Relaxed point defects in PtSnNi6 (Fm-3m)

Each is one defect in a periodic cell, named by the atoms that it adds and removes. Nearby atoms may have rearranged, and its site needn't be the most stable one. Unless it was free, the lattice is the bulk crystal's, which may come from another functional.

One interstitial H atom (HNi6PtSn, net moment 1.9 μB), relaxed in r2SCAN with the lattice free:
9
Lattice="3.6695 0 -3.6695 -3.6695 -3.6695 0 0 3.6695 -3.6695" pbc="T T T"
Ni -1.806 -0.058 -5.463
Ni 0.045 1.793 -5.463
Ni -1.806 -1.876 -3.645
Pt -3.641 -0.042 -3.628
Sn 0.029 -0.042 -3.628
Ni -1.806 1.793 -3.612
Ni -3.657 -1.876 -1.794
H -1.806 -1.876 -1.794
Ni -1.806 -0.025 -1.794
